Computed properties of YCoNi3Sn6 (Cm)

YCoNi3Sn6 was modelled from YCo4Sn6 (I-42m; itself a constructed crystal) by replacing 75% of the Co by Ni in an ordered pattern.

Method
Structure relaxed by r2SCAN in the program VASP. Relaxed separately: PBEsol (VASP) and the machine-learned potential MACE-MPA-0.

Computing times, on virtual CPUs of a shared Intel Xeon server
Method | k-points | One run
r2SCAN (VASP) | 7×7×7 | 8.4 min on 16 CPUs
PBEsol (VASP) | 7×7×7 | 2.4 min on 12 CPUs
MACE-MPA-0 | n/a | under 1 s on 1 CPU
One run is the wall time to compute the 11-atom cell from scratch, at fixed geometry with those k-points, plus any analysis of its bands, orbitals and charges, which differs between methods.

The properties listed below are for a state with no moment on Co or Ni. The density of states is a broadened average over interpolated bands, and can be 20% or more from the value at the Fermi level itself.

Structure
The crystal is monoclinic (Cm). Its primitive cell in POSCAR format:
YCoNi3Sn6
1.0
-3.3479 3.355 4.6796
3.355 -3.3479 4.6796
3.3687 3.3687 -4.6745
Ni Co Y Sn
3 1 1 6
Direct
0.6035 0.6035 0.3517
0.4001 0.753 0.003
0.753 0.4001 0.003
0.2502 0.2502 0.6434
0.9999 0.9999 0.0052
0.497 0.9986 0.5005
0.9986 0.497 0.5005
0.8834 0.8834 0.3525
0.1193 0.4605 0.9926
0.5345 0.5345 0.655
0.4605 0.1193 0.9926

Stability
At 0 K, MACE-MPA-0 finds no imaginary vibration at the zone centre. Its r2SCAN energy of mixing from YCo4Sn6 and YNi4Sn6 in the I-42m structure is +4 meV/atom.

Properties
Property | r2SCAN | PBEsol | MACE-MPA-0
Formation energy (eV/atom) | −0.228 | −0.350 | −0.294
Volume per atom (Å³) | 19.23 | 18.81 | 19.58
Bulk modulus (GPa) | n/a | n/a | 87
Density of states within 0.4 eV of E_F (states/eV per atom) | 0.54 | 0.58 | n/a

It has no band gap in r2SCAN.